Relaxed structures from a DFT study of SiMe3(NMe2) adsorbed on Ge(100)-(2×1), with one H on each dimer atom

They can include metastable forms and reference structures, such as a clean host or a free molecule. Learned potentials proposed many of the starting structures, and made any amorphous part.

A slab (C5Ge56H39NSi), relaxed in r2SCAN+rVV10 with the first 32 atoms held:
102
Lattice="11.3135 0 0 0 11.3135 0 0 0 32" pbc="T T F"
H 3.677 0.849 5.007
H 9.331 0.846 5
H 4.808 1.98 5.007
H 10.467 1.982 5
H 0.846 3.674 5
H 6.505 3.677 5.007
H 1.982 4.811 5
H 7.637 4.808 5.007
H 3.674 6.503 5
H 9.334 6.505 5.007
H 4.811 7.639 5
H 10.465 7.637 5.007
H 0.849 9.334 5.007
H 6.503 9.331 5
H 1.98 10.465 5.007
H 7.639 10.467 5
Ge 2.828 0 5.937
Ge 8.485 0 5.937
Ge 0 2.828 5.937
Ge 5.657 2.828 5.937
Ge 2.828 5.657 5.937
Ge 8.485 5.657 5.937
Ge 0 8.485 5.937
Ge 5.657 8.485 5.937
Ge 1.414 1.414 7.352
Ge 7.071 1.414 7.352
Ge 4.243 4.243 7.352
Ge 9.899 4.243 7.352
Ge 1.414 7.071 7.352
Ge 7.071 7.071 7.352
Ge 4.243 9.899 7.352
Ge 9.899 9.899 7.352
Ge 11.29 0.022 8.756
Ge 2.808 2.85 8.758
Ge 8.508 2.806 8.758
Ge 0.022 5.635 8.759
Ge 5.635 5.679 8.756
Ge 2.85 8.463 8.758
Ge 8.463 8.508 8.758
Ge 5.679 11.291 8.76
Ge 4.243 1.415 10.086
Ge 7.071 4.244 10.082
Ge 9.899 7.073 10.084
Ge 1.411 9.899 10.081
Ge 9.9 1.412 10.254
Ge 1.416 4.241 10.254
Ge 4.244 7.07 10.253
Ge 7.073 9.899 10.256
Ge 5.659 2.831 11.445
Ge 8.484 5.659 11.443
Ge 11.312 8.488 11.447
Ge 2.825 11.311 11.441
Ge 8.487 0.001 11.717
Ge 0.003 2.825 11.711
Ge 2.832 5.655 11.713
Ge 5.658 8.484 11.713
Ge 1.499 1.33 13.004
Ge 6.985 1.494 13.001
Ge 4.327 4.159 13.007
Ge 9.817 4.323 12.993
Ge 7.153 6.987 13.006
Ge 1.335 7.153 12.997
Ge 9.985 9.82 13.013
Ge 4.162 9.984 12.993
Ge 5.128 0.521 14.259
Ge 3.368 2.288 14.26
Ge 7.959 3.358 14.256
Ge 6.192 5.123 14.267
Ge 10.788 6.181 14.252
Ge 9.025 7.945 14.258
Ge 2.304 9.013 14.257
Ge 0.539 10.781 14.269
H 5.521 0.137 15.699
H 2.991 2.664 15.705
H 8.357 2.996 15.696
H 5.818 5.5 15.712
H 11.162 5.804 15.697
H 8.662 8.301 15.71
H 2.679 8.627 15.699
H 0.173 11.156 15.715
H 8.107 0.127 15.928
H 5.381 9.036 16.435
C 8.433 0.087 16.971
H 5.929 2.335 17.033
H 9.203 0.852 17.106
H 8.913 10.433 17.135
H 6.992 9.074 17.161
H 3.707 10.709 17.169
C 5.937 9.262 17.359
N 5.721 10.632 17.765
C 6.395 2.151 18.004
H 7.229 2.85 18.106
H 5.601 8.547 18.124
C 4.332 10.908 18.053
Si 7.021 0.395 18.161
H 4.19 0.64 18.328
H 5.668 2.405 18.779
H 3.947 10.282 18.87
C 7.664 0.144 19.903
H 8.029 10.437 20.045
H 8.491 0.824 20.125
H 6.881 0.321 20.644

A slab (C5Ge56H39NSi), relaxed in r2SCAN+rVV10 with the first 32 atoms held:
102
Lattice="11.3135 0 0 0 11.3135 0 0 0 32" pbc="T T F"
H 3.677 0.849 5.007
H 9.331 0.846 5
H 4.808 1.98 5.007
H 10.467 1.982 5
H 0.846 3.674 5
H 6.505 3.677 5.007
H 1.982 4.811 5
H 7.637 4.808 5.007
H 3.674 6.503 5
H 9.334 6.505 5.007
H 4.811 7.639 5
H 10.465 7.637 5.007
H 0.849 9.334 5.007
H 6.503 9.331 5
H 1.98 10.465 5.007
H 7.639 10.467 5
Ge 2.828 0 5.937
Ge 8.485 0 5.937
Ge 0 2.828 5.937
Ge 5.657 2.828 5.937
Ge 2.828 5.657 5.937
Ge 8.485 5.657 5.937
Ge 0 8.485 5.937
Ge 5.657 8.485 5.937
Ge 1.414 1.414 7.352
Ge 7.071 1.414 7.352
Ge 4.243 4.243 7.352
Ge 9.899 4.243 7.352
Ge 1.414 7.071 7.352
Ge 7.071 7.071 7.352
Ge 4.243 9.899 7.352
Ge 9.899 9.899 7.352
Ge 11.292 0.021 8.759
Ge 8.507 2.807 8.76
Ge 2.804 2.851 8.755
Ge 0.022 5.635 8.758
Ge 5.635 5.679 8.758
Ge 2.85 8.464 8.76
Ge 8.462 8.509 8.755
Ge 5.678 11.292 8.758
Ge 4.237 1.414 10.079
Ge 7.07 4.244 10.085
Ge 9.9 7.076 10.079
Ge 1.414 9.9 10.088
Ge 9.9 1.413 10.256
Ge 1.414 4.24 10.253
Ge 4.243 7.071 10.255
Ge 7.073 9.9 10.253
Ge 2.828 0.003 11.449
Ge 5.649 2.827 11.439
Ge 8.487 5.664 11.439
Ge 11.311 8.486 11.448
Ge 0.002 2.828 11.715
Ge 2.827 5.654 11.712
Ge 5.66 8.487 11.713
Ge 8.486 11.312 11.716
Ge 1.498 1.332 13.012
Ge 6.987 1.501 12.991
Ge 4.324 4.159 13.002
Ge 9.813 4.326 12.991
Ge 7.155 6.99 13.003
Ge 1.33 7.148 13.001
Ge 9.982 9.816 13.012
Ge 4.166 9.984 13.002
Ge 7.956 3.358 14.244
Ge 5.133 0.534 14.263
Ge 3.363 2.298 14.27
Ge 6.193 5.12 14.252
Ge 10.782 6.181 14.262
Ge 9.017 7.95 14.27
Ge 2.305 9.008 14.254
Ge 0.542 10.771 14.264
H 5.513 0.155 15.707
H 2.987 2.676 15.715
H 8.335 2.988 15.687
H 5.819 5.495 15.699
H 11.164 5.8 15.704
H 8.64 8.326 15.715
H 2.681 8.632 15.699
H 0.188 11.123 15.718
H 8.946 0.669 16.032
H 10.708 2.414 15.991
H 8.53 5.148 17.019
C 8.885 0.802 17.126
C 10.607 2.477 17.088
H 6.25 2.836 17.134
H 7.859 0.585 17.426
H 10.868 3.494 17.384
H 0.037 1.792 17.519
N 9.262 2.145 17.5
H 9.543 0.047 17.578
C 8.659 4.952 18.087
C 6.493 2.786 18.198
H 9.671 5.257 18.363
Si 8.297 3.167 18.516
H 6.198 1.8 18.564
H 7.969 5.606 18.628
H 5.868 3.519 18.715
C 8.656 2.908 20.336
H 8.466 1.873 20.633
H 9.7 3.131 20.568
H 8.033 3.551 20.963

A slab (C5Ge56H39NSi), relaxed in r2SCAN+rVV10 with the first 32 atoms held:
102
Lattice="11.3135 0 0 0 11.3135 0 0 0 32" pbc="T T F"
H 3.677 0.849 5.007
H 9.331 0.846 5
H 4.808 1.98 5.007
H 10.467 1.982 5
H 0.846 3.674 5
H 6.505 3.677 5.007
H 1.982 4.811 5
H 7.637 4.808 5.007
H 3.674 6.503 5
H 9.334 6.505 5.007
H 4.811 7.639 5
H 10.465 7.637 5.007
H 0.849 9.334 5.007
H 6.503 9.331 5
H 1.98 10.465 5.007
H 7.639 10.467 5
Ge 2.828 0 5.937
Ge 8.485 0 5.937
Ge 0 2.828 5.937
Ge 5.657 2.828 5.937
Ge 2.828 5.657 5.937
Ge 8.485 5.657 5.937
Ge 0 8.485 5.937
Ge 5.657 8.485 5.937
Ge 1.414 1.414 7.352
Ge 7.071 1.414 7.352
Ge 4.243 4.243 7.352
Ge 9.899 4.243 7.352
Ge 1.414 7.071 7.352
Ge 7.071 7.071 7.352
Ge 4.243 9.899 7.352
Ge 9.899 9.899 7.352
Ge 11.29 0.022 8.757
Ge 8.507 2.806 8.756
Ge 2.807 2.851 8.759
Ge 0.022 5.635 8.758
Ge 5.635 5.68 8.757
Ge 2.852 8.463 8.756
Ge 8.463 8.508 8.76
Ge 5.679 11.292 8.759
Ge 4.244 1.415 10.087
Ge 7.07 4.242 10.081
Ge 9.899 7.072 10.085
Ge 1.415 9.9 10.079
Ge 9.896 1.413 10.252
Ge 1.414 4.244 10.254
Ge 4.244 7.074 10.252
Ge 7.07 9.901 10.256
Ge 5.66 2.83 11.449
Ge 8.482 5.655 11.442
Ge 0.004 8.488 11.442
Ge 2.827 11.312 11.444
Ge 8.485 0.001 11.717
Ge 11.31 2.826 11.708
Ge 2.83 5.662 11.71
Ge 5.657 8.486 11.716
Ge 1.491 1.33 12.997
Ge 6.991 1.5 13.011
Ge 4.327 4.168 13.001
Ge 9.815 4.323 12.996
Ge 7.159 6.992 13.001
Ge 1.334 7.156 13
Ge 9.98 9.811 13
Ge 4.156 9.981 13.006
Ge 3.35 2.306 14.249
Ge 10.781 6.188 14.247
Ge 5.112 0.543 14.252
Ge 7.956 3.366 14.268
Ge 6.191 5.133 14.264
Ge 9.019 7.952 14.263
Ge 2.293 9.018 14.268
Ge 0.525 10.783 14.261
H 5.463 0.184 15.702
H 2.976 2.677 15.696
H 8.339 2.997 15.711
H 5.813 5.511 15.709
H 11.165 5.803 15.688
H 8.656 8.332 15.711
H 2.669 8.64 15.712
H 0.152 11.173 15.703
H 8.388 10.978 16.043
H 6.152 8.723 16.33
H 7.397 0.679 17.094
H 10.76 8.27 17.096
C 8.182 11.232 17.088
H 9.06 6.508 17.378
C 6.034 9.044 17.369
H 5.253 9.809 17.392
H 9.079 0.384 17.502
H 10.438 9.884 17.741
H 5.661 8.193 17.942
N 8.853 8.521 17.947
C 10.266 8.822 17.911
Si 7.624 9.739 18.069
H 7.529 6.906 18.165
C 8.599 7.116 18.171
H 10.772 8.539 18.846
H 9.011 6.768 19.129
C 7.307 10.27 19.837
H 6.53 11.037 19.891
H 8.209 10.679 20.298
H 6.978 9.425 20.449

A slab (C5Ge56H39NSi), relaxed in r2SCAN+rVV10 with the first 32 atoms held:
102
Lattice="11.3135 0 0 0 11.3135 0 0 0 32" pbc="T T F"
H 3.677 0.849 5.007
H 9.331 0.846 5
H 4.808 1.98 5.007
H 10.467 1.982 5
H 0.846 3.674 5
H 6.505 3.677 5.007
H 1.982 4.811 5
H 7.637 4.808 5.007
H 3.674 6.503 5
H 9.334 6.505 5.007
H 4.811 7.639 5
H 10.465 7.637 5.007
H 0.849 9.334 5.007
H 6.503 9.331 5
H 1.98 10.465 5.007
H 7.639 10.467 5
Ge 2.828 0 5.937
Ge 8.485 0 5.937
Ge 0 2.828 5.937
Ge 5.657 2.828 5.937
Ge 2.828 5.657 5.937
Ge 8.485 5.657 5.937
Ge 0 8.485 5.937
Ge 5.657 8.485 5.937
Ge 1.414 1.414 7.352
Ge 7.071 1.414 7.352
Ge 4.243 4.243 7.352
Ge 9.899 4.243 7.352
Ge 1.414 7.071 7.352
Ge 7.071 7.071 7.352
Ge 4.243 9.899 7.352
Ge 9.899 9.899 7.352
Ge 11.292 0.021 8.758
Ge 8.506 2.808 8.758
Ge 2.806 2.852 8.758
Ge 0.023 5.635 8.757
Ge 5.635 5.679 8.759
Ge 2.853 8.46 8.758
Ge 8.463 8.507 8.759
Ge 5.679 11.29 8.756
Ge 4.243 1.413 10.079
Ge 7.071 4.243 10.087
Ge 9.9 7.07 10.082
Ge 1.416 9.896 10.081
Ge 9.898 1.415 10.251
Ge 1.416 4.247 10.253
Ge 4.244 7.07 10.257
Ge 7.067 9.898 10.253
Ge 5.654 2.826 11.444
Ge 8.486 5.66 11.447
Ge 0.003 8.482 11.443
Ge 2.832 11.31 11.438
Ge 8.48 0 11.707
Ge -0.001 2.833 11.705
Ge 2.832 5.657 11.72
Ge 5.657 8.484 11.72
Ge 1.496 1.336 12.982
Ge 6.987 1.494 13.001
Ge 4.328 4.156 13.008
Ge 9.818 4.324 13.001
Ge 7.154 6.988 13.01
Ge 1.334 7.154 13.01
Ge 9.976 9.816 12.988
Ge 4.159 9.983 13.007
Ge 0.513 10.802 14.24
Ge 5.125 0.532 14.264
Ge 3.353 2.288 14.255
Ge 7.956 3.356 14.258
Ge 6.194 5.12 14.262
Ge 10.784 6.186 14.262
Ge 9.025 7.956 14.259
Ge 2.273 9.043 14.251
H 5.5 0.164 15.71
H 2.948 2.634 15.697
H 8.333 2.978 15.701
H 3.268 5.269 15.699
H 5.821 5.507 15.699
H 11.155 5.81 15.708
H 8.679 8.346 15.705
H 2.617 8.713 15.712
H 0.142 11.178 15.685
H 4.898 8.18 15.928
H 6.501 7.73 16.501
H 2.577 6.629 16.594
C 2.994 5.626 16.706
C 5.541 8.147 16.812
H 4.955 3.788 16.986
H 2.192 4.971 17.073
H 5.712 9.179 17.131
N 4.122 5.631 17.609
C 4.617 4.306 17.897
Si 4.774 7.126 18.188
H 2.62 8.392 18.242
H 3.833 3.68 18.348
H 5.458 4.346 18.588
H 6.932 6.203 19.027
C 3.407 8.148 18.96
H 3.8 9.095 19.338
C 6.09 6.75 19.458
H 2.941 7.618 19.794
H 6.484 7.688 19.858
H 5.703 6.17 20.299
